Relaxed structures: Pm-3m TiIr3(110) on Im-3m W(110)

2 cells of TiIr3(110) on 6 of W(110), with [1-10] along [1-1-1]; the film is strained by +0.7% and +0.7% in the plane and −0.2% along its normal. The learned potential PET-MAD placed the film on the substrate, for up to three pairs of terminations. DFT then relaxed up to 6 Å on each side of the interface, with the rest of the substrate held and the rest of the film rigid, and the same atoms of each slab alone.

The interface (30 Ir, 10 Ti and 36 W atoms), relaxed in r2SCAN+rVV10:
76
Lattice="-5.4713 0 0 0 -7.7376 0 0 0 38.4" pbc="T T F"
W -4.559 -6.445 6.641
W -1.823 -6.445 6.641
W -5.47 -3.866 6.641
W -2.735 -3.866 6.641
W -3.647 -1.287 6.641
W -0.911 -1.287 6.641
W -5.47 -7.736 8.793
W -2.734 -7.736 8.793
W -3.646 -5.157 8.793
W -0.911 -5.157 8.793
W -4.558 -2.578 8.793
W -1.823 -2.578 8.793
W -4.559 -6.448 11.021
W -1.824 -6.448 11.021
W -2.736 -3.869 11.021
W 0 -3.869 11.021
W -3.647 -1.29 11.021
W -0.912 -1.29 11.021
W -3.646 -5.168 13.25
W -4.561 -2.57 13.25
W -0.91 -5.165 13.251
W -1.826 -2.573 13.251
W -2.735 0 13.262
W -0.002 0 13.262
W -5.468 -3.871 15.443
W -2.741 -3.868 15.444
W -4.577 -6.46 15.512
W -1.841 -6.45 15.514
W -3.631 -1.278 15.511
W -0.896 -1.288 15.513
W -0.991 -5.121 17.647
W -1.747 -2.616 17.645
W -3.728 -5.14 17.67
W -4.48 -2.598 17.669
W -0.022 -7.731 17.829
W -2.716 -0.008 17.83
Ir -5.233 -5.869 19.762
Ir -2.499 -5.816 19.763
Ir -2.975 -1.877 19.763
Ir -0.239 -1.932 19.764
Ti -4.105 -3.873 21.109
Ir -1.369 -3.874 21.061
Ir -1.369 -0.005 21.088
Ti -4.105 -0.005 21.151
Ir -2.758 -5.799 22.444
Ir -0.015 -5.793 22.445
Ir -2.724 -1.954 22.445
Ir -5.451 -1.949 22.444
Ir -4.105 -3.874 23.795
Ti -1.369 -3.874 23.784
Ir -4.105 -0.005 23.79
Ti -1.369 -0.005 23.782
Ir -2.738 -5.809 25.149
Ir -0.001 -5.808 25.147
Ir -2.738 -1.94 25.149
Ir -0.001 -1.939 25.147
Ti -4.106 -3.874 26.503
Ir -1.371 -3.872 26.503
Ti -4.106 -0.005 26.503
Ir -1.371 -0.004 26.503
Ir -5.469 -5.809 27.858
Ir -2.737 -5.81 27.858
Ir -5.469 -1.94 27.858
Ir -2.737 -1.941 27.858
Ir -4.102 -3.873 29.213
Ti -1.372 -3.872 29.185
Ir -4.102 -0.004 29.213
Ti -1.372 -0.003 29.185
Ir -5.47 -5.811 30.61
Ir -2.734 -5.81 30.616
Ir -5.47 -1.942 30.61
Ir -2.734 -1.941 30.616
Ti -4.106 -3.872 31.724
Ti -4.106 -0.004 31.724
Ir -1.366 -3.876 31.767
Ir -1.366 -0.007 31.767

The strained slab of Pm-3m TiIr3(110) alone (30 Ir and 10 Ti atoms), relaxed in r2SCAN+rVV10:
40
Lattice="-5.4713 0 0 0 -7.7376 0 0 0 25.6" pbc="T T F"
Ir -5.423 -5.809 6.846
Ir -2.795 -5.809 6.846
Ir -5.423 -1.94 6.846
Ir -2.795 -1.94 6.846
Ti -4.11 -3.874 8.113
Ir -1.374 -3.874 8.097
Ti -4.11 -0.005 8.113
Ir -1.374 -0.005 8.097
Ir -2.733 -5.809 9.437
Ir -0.015 -5.809 9.437
Ir -2.733 -1.94 9.437
Ir -0.015 -1.94 9.436
Ir -4.11 -3.874 10.806
Ti -1.374 -3.874 10.818
Ir -4.11 -0.005 10.806
Ti -1.374 -0.005 10.818
Ir -2.742 -5.81 12.139
Ir -0.006 -5.808 12.137
Ir -2.742 -1.941 12.139
Ir -0.006 -1.939 12.137
Ti -4.111 -3.875 13.494
Ir -1.375 -3.873 13.493
Ti -4.111 -0.006 13.494
Ir -1.375 -0.004 13.493
Ir -2.742 -5.81 14.848
Ir -0.003 -5.81 14.849
Ir -2.742 -1.941 14.848
Ir -0.003 -1.941 14.849
Ir -4.107 -3.873 16.203
Ti -1.377 -3.873 16.176
Ir -4.107 -0.005 16.203
Ti -1.377 -0.004 16.176
Ir -2.738 -5.81 17.607
Ir -0.003 -5.811 17.6
Ir -2.738 -1.941 17.607
Ir -0.003 -1.942 17.6
Ti -4.111 -3.873 18.715
Ti -4.111 -0.004 18.715
Ir -1.371 -3.876 18.758
Ir -1.371 -0.007 18.758

The interface (30 Ir, 10 Ti and 36 W atoms), relaxed in r2SCAN+rVV10:
76
Lattice="-5.4713 0 0 0 -7.7376 0 0 0 38.4" pbc="T T F"
W -4.559 -6.445 6.593
W -1.823 -6.445 6.593
W -5.47 -3.866 6.593
W -2.735 -3.866 6.593
W -3.647 -1.287 6.593
W -0.911 -1.287 6.593
W -5.47 -7.736 8.744
W -2.734 -7.736 8.744
W -3.646 -5.157 8.744
W -0.911 -5.157 8.744
W -4.558 -2.578 8.744
W -1.823 -2.578 8.744
W -4.559 -6.448 10.972
W -1.824 -6.448 10.972
W -2.736 -3.869 10.972
W 0 -3.869 10.972
W -3.647 -1.29 10.972
W -0.912 -1.29 10.972
W -3.651 -5.151 13.212
W -0.913 -5.149 13.204
W -4.561 -2.59 13.214
W -1.825 -2.592 13.215
W -2.733 -0.007 13.204
W 0 -0.011 13.191
W -1.814 -6.451 15.387
W -4.562 -6.424 15.388
W -3.642 -1.316 15.424
W -0.895 -1.328 15.442
W -2.748 -3.863 15.502
W -0.023 -3.858 15.512
W -5.377 -7.734 17.545
W -2.672 -7.711 17.495
W -3.753 -5.237 17.656
W -1.066 -5.23 17.706
W -4.53 -2.552 17.811
W -1.847 -2.533 17.81
Ir -0.33 -4.069 19.743
Ir -0.668 -0.265 19.801
Ti -3.388 -0.298 19.942
Ti -3.095 -4.083 19.968
Ir -1.851 -6.053 21.046
Ir -1.847 -2.218 21.049
Ir -4.617 -6.059 21.055
Ir -4.616 -2.141 21.081
Ir -3.258 -4.115 22.486
Ti -0.532 -4.127 22.5
Ir -3.206 -0.246 22.48
Ti -0.455 -0.242 22.551
Ir -1.85 -6.052 23.783
Ir -4.61 -6.046 23.788
Ir -4.607 -2.177 23.806
Ir -1.854 -2.182 23.798
Ti -3.233 -4.117 25.16
Ir -0.497 -4.115 25.16
Ti -3.233 -0.248 25.16
Ir -0.497 -0.246 25.16
Ir -4.6 -6.052 26.515
Ir -1.863 -6.051 26.513
Ir -4.6 -2.183 26.515
Ir -1.863 -2.182 26.513
Ir -3.231 -4.116 27.855
Ti -0.497 -4.115 27.879
Ir -3.231 -0.247 27.855
Ti -0.497 -0.246 27.879
Ir -4.592 -6.053 29.213
Ir -1.868 -6.05 29.214
Ir -4.592 -2.185 29.213
Ir -1.868 -2.181 29.214
Ti -3.229 -4.112 30.578
Ir -0.494 -4.116 30.589
Ti -3.229 -0.243 30.578
Ir -0.494 -0.247 30.589
Ir -1.902 -6.052 31.81
Ir -4.55 -6.049 31.808
Ir -4.55 -2.18 31.808
Ir -1.902 -2.183 31.81

The strained slab of Pm-3m TiIr3(110) alone (30 Ir and 10 Ti atoms), relaxed in r2SCAN+rVV10:
40
Lattice="-5.4713 0 0 0 -7.7376 0 0 0 25.6" pbc="T T F"
Ti -3.227 -4.138 6.888
Ir -0.491 -4.138 6.867
Ti -3.227 -0.269 6.888
Ir -0.491 -0.27 6.867
Ir -4.604 -6.073 8
Ir -1.848 -6.073 8.001
Ir -4.604 -2.204 8
Ir -1.848 -2.204 8.001
Ir -3.227 -4.138 9.385
Ti -0.491 -4.137 9.445
Ir -3.227 -0.27 9.385
Ti -0.491 -0.269 9.445
Ir -4.598 -6.072 10.75
Ir -1.855 -6.072 10.749
Ir -4.598 -2.203 10.75
Ir -1.855 -2.204 10.749
Ti -3.228 -4.139 12.108
Ir -0.492 -4.137 12.107
Ti -3.228 -0.27 12.108
Ir -0.492 -0.268 12.107
Ir -4.594 -6.074 13.463
Ir -1.858 -6.072 13.461
Ir -4.594 -2.205 13.463
Ir -1.858 -2.204 13.461
Ir -3.225 -4.138 14.803
Ti -0.492 -4.137 14.826
Ir -3.225 -0.269 14.803
Ti -0.492 -0.268 14.826
Ir -4.587 -6.075 16.161
Ir -1.863 -6.072 16.162
Ir -4.587 -2.207 16.161
Ir -1.863 -2.203 16.162
Ti -3.224 -4.134 17.526
Ir -0.489 -4.138 17.537
Ti -3.224 -0.265 17.526
Ir -0.489 -0.269 17.537
Ir -4.545 -6.071 18.756
Ir -1.896 -6.074 18.758
Ir -4.545 -2.202 18.756
Ir -1.896 -2.205 18.758
